Relaxed structures from a DFT study of an O vacancy near the interface of amorphous HfO2 on amorphous Al2O3

They can include metastable forms and reference structures, such as a clean host or a free molecule. Learned potentials proposed many of the starting structures, and made any amorphous part.

A reaction's end (Al52HHf40O157, charge +1), relaxed in HSE06:
250
Lattice="11 0 0 0 11 0 0 0 23.3476" pbc="T T T"
Al 3.327 7.129 0.015
O 0.755 4.494 0.137
Hf 0.066 6.531 0.208
Hf 1.185 9.476 0.348
Hf 4.683 2.289 0.44
O 2.405 0.153 0.533
O 9.668 3.064 0.509
O 3.774 5.42 0.527
O 7.15 7.242 0.608
Hf 8.161 1.833 0.801
Hf 4.525 9.967 0.934
O 10.097 8.224 1.123
Hf 8.103 8.912 1.055
O 1.738 7.578 1.19
O 4.433 7.776 1.34
O 8.584 10.97 1.459
O 7.487 4.969 1.588
O 0.975 1.913 1.675
O 6.33 9.783 1.744
Hf 5.389 5.793 1.839
O 4.402 1.141 2.01
O 5.059 3.746 2.006
O 10.233 5.67 2.027
Hf 0.064 3.753 2.126
O 0.895 9.811 2.362
O 3.446 9.898 2.602
Hf 2.328 0.671 2.729
O 7.054 1.727 2.653
O 1.655 4.352 3.015
Hf 2.966 7.952 3.055
Hf 10.735 8.182 3.107
O 8.465 8.985 3.129
Hf 8.438 5.255 3.344
Hf 7.398 10.825 3.305
O 3.97 6.215 3.368
O 9.531 3.474 3.522
O 6.621 6.457 3.488
Hf 5.275 2.575 3.657
O 1.282 7.066 3.731
O 3.452 1.782 4.131
O 9.46 6.939 4.19
O 7.066 3.962 4.321
O 1.221 0.804 4.424
O 8.912 0.501 4.484
Hf 2.55 5.146 4.558
Hf 7.514 7.931 4.725
O 6.358 9.727 4.685
O 4.481 4.158 4.761
O 3.279 8.535 4.915
O 10.827 9.064 4.928
Hf 8.373 2.467 5.034
O 6.391 1.624 5.237
Hf 10.715 0.02 5.457
O 1.892 3.508 5.571
Hf 5.795 5.558 5.585
O 7.818 6.012 5.692
O 5.791 7.558 5.865
Hf 2.51 1.532 6.03
Hf 4.667 9.278 6.019
O 4.139 0.257 6.119
O 10.247 1.983 6.123
H 4.316 3.422 6.107
O 1.513 6.09 6.118
Hf 10.636 7.211 6.12
O 10.205 5.144 6.171
O 8.59 8.648 6.202
O 1.368 10.973 6.789
O 4.286 2.862 6.935
O 8.184 3.204 6.869
Hf 0.758 4.187 7.101
Hf 5.66 1.218 7.227
O 0.968 8.222 7.363
O 9.906 10.607 7.413
O 7.735 0.84 7.53
O 6.338 5.013 7.46
Hf 8.51 5.125 7.459
Hf 7.946 9.845 7.593
O 5.904 10.135 7.658
O 1.602 2.398 7.816
Hf 2.62 6.983 7.778
O 9.605 6.984 7.847
O 3.735 8.725 7.856
Hf 9.464 1.813 8.054
O 10.127 3.811 8.401
Hf 0.65 9.955 8.403
O 1.472 5.442 8.508
Hf 4.901 4.219 8.646
O 3.905 0.851 8.677
O 5.955 2.447 8.86
O 10.996 0.826 9.369
O 4.127 6.012 9.352
O 8.392 9.241 9.38
Hf 4.288 9.976 9.441
O 8.422 5.492 9.503
Hf 2.225 1.713 9.633
O 3.202 3.583 9.646
O 2.144 10.39 9.739
Hf 9.449 7.347 9.872
O 0.012 8.702 9.942
O 8.88 2.21 9.969
O 2.281 7.365 10.031
O 5.771 8.509 10.041
O 5.884 0.004 10.39
Hf 2.196 5.262 10.373
Hf 9.593 4.064 10.517
O 0.827 3.776 10.562
Hf 5.584 1.956 10.816
O 5.632 4.062 10.752
O 10.548 6.052 11.011
Hf 4.511 7.23 10.954
Hf 7.252 9.629 11.073
O 3.71 1.559 11.247
Hf 10.188 0.867 11.297
O 3.647 9.062 11.28
Hf 1.529 8.937 11.41
O 8.385 7.886 11.494
O 1.284 1.453 11.59
O 8.251 0.297 11.756
O 8.245 4.458 12.025
Al 6.519 4.793 12.048
O 6.144 6.535 12.037
O 10.165 2.725 12.103
O 3.231 5.955 12.056
O 10.971 10.139 12.117
Al 0.87 3.178 12.239
Al 2.738 1.223 12.732
O 6.447 2.1 12.652
Al 10.753 6.28 12.774
O 1.118 7.463 12.841
Al 7.499 7.347 12.982
O 6.847 9.109 12.999
O 0.662 4.786 13.093
O 2.115 10.466 13.221
Al 8.107 1.353 13.309
O 2.231 2.908 13.372
O 4.237 0.654 13.638
O 9.076 6.335 13.556
O 9.816 0.76 13.667
Al 2.747 6.612 13.665
O 6.574 4.611 13.836
Al 0.32 10.691 13.885
Al 8.363 4.559 13.963
O 3.547 8.207 13.991
Al 5.614 1.571 14.159
O 8.618 2.825 14.275
Al 3.576 10.033 14.262
O 7.004 0.496 14.495
O 4.368 5.886 14.503
Al 1.511 4.088 14.686
O 6.756 7.314 14.739
Al 6.827 9.732 14.663
O 0.847 1.207 14.897
Al 10.2 2.127 14.909
Al 4.899 7.55 15.03
Al 5.389 4.626 15.122
O 1.937 5.837 15.085
O 10.805 9.645 15.213
O 10.816 3.819 15.332
O 5.173 9.516 15.288
O 5.221 2.818 15.369
O 8.211 9.191 15.621
O 8.411 5.205 15.793
O 3.064 10.82 15.776
Al 8.197 7.312 15.895
Al 2.18 1.349 16.041
O 2.389 3.198 15.993
O 9.968 7.083 16.206
O 9.62 1.217 16.311
Al 10.226 5.186 16.433
Al 9.315 10.419 16.352
Al 0.043 8.458 16.502
O 4.317 7.367 16.69
Al 2.245 6.251 16.821
O 5.842 4.891 16.875
Al 4.345 10.319 16.995
Al 5.499 2.415 17.142
O 1.611 7.92 17.152
O 5.294 0.744 17.327
Al 7.626 4.666 17.329
O 7.238 2.858 17.355
O 0.703 5.499 17.357
O 7.356 7.17 17.49
Al 8.495 1.659 17.558
O 10.343 9.702 17.63
O 8.011 10.979 17.613
O 2.478 1.552 17.747
Al 2.532 3.389 17.782
Al 5.617 7.638 17.82
O 9.573 4.378 17.935
O 3.179 5.184 17.899
O 5.525 9.355 18.025
O 2.963 10.071 18.199
O 4.401 3.179 18.406
Al 4.894 4.993 18.441
Al 2.119 8.66 18.681
Al 6.869 10.261 18.698
O 1.167 3.542 18.954
Al 0.147 5.037 19.031
O 9.11 2.058 19.13
O 7.609 5.128 19.071
Al 2.688 0.507 19.242
O 5.316 6.588 19.175
Al 10.694 10.381 19.229
Al 8.005 6.972 19.27
O 9.724 6.877 19.512
O 7.637 8.865 19.507
O 0.862 0.63 19.555
Al 8.808 3.84 19.582
O 0.676 8.988 19.664
O 1.115 6.244 19.968
O 3.049 7.92 19.954
O 6.701 0.427 20.103
Al 1.011 2.3 20.195
O 2.763 1.989 20.281
O 5.357 4.44 20.268
Al 3.983 3.216 20.374
Al 0.01 7.555 20.44
O 9.454 10.796 20.387
Al 8.261 1.285 20.529
O 10.261 4.219 20.541
O 3.781 10.637 20.543
Al 2.691 6.304 20.776
O 7.842 3.047 20.877
Al 5.728 6.092 20.974
O 7.263 6.987 21.001
O 2.988 4.529 21.121
Al 3.979 8.886 21.145
Al 7.242 8.725 21.21
Al 5.277 0.317 21.253
O 5.068 2.255 21.424
Al 6.382 3.496 21.643
O 5.658 9.377 21.574
O 4.326 6.962 21.716
O 0.479 2.4 21.905
Al 9.547 10.639 22.127
O 0.093 8.07 22.155
O 8.476 1.017 22.312
Al 10.374 3.852 22.338
O 6.395 5.101 22.414
O 1.954 6.334 22.435
O 8.405 9.309 22.417
O 9.451 5.519 22.726
O 3.128 8.947 22.8
Al 2.514 4.55 22.891
O 0.076 10.939 22.897
O 5.152 0.412 23.031
O 2.818 2.79 23.235
Al 1.337 1.54 23.28
O 6.612 2.732 23.316
Al 7.789 5.714 23.322
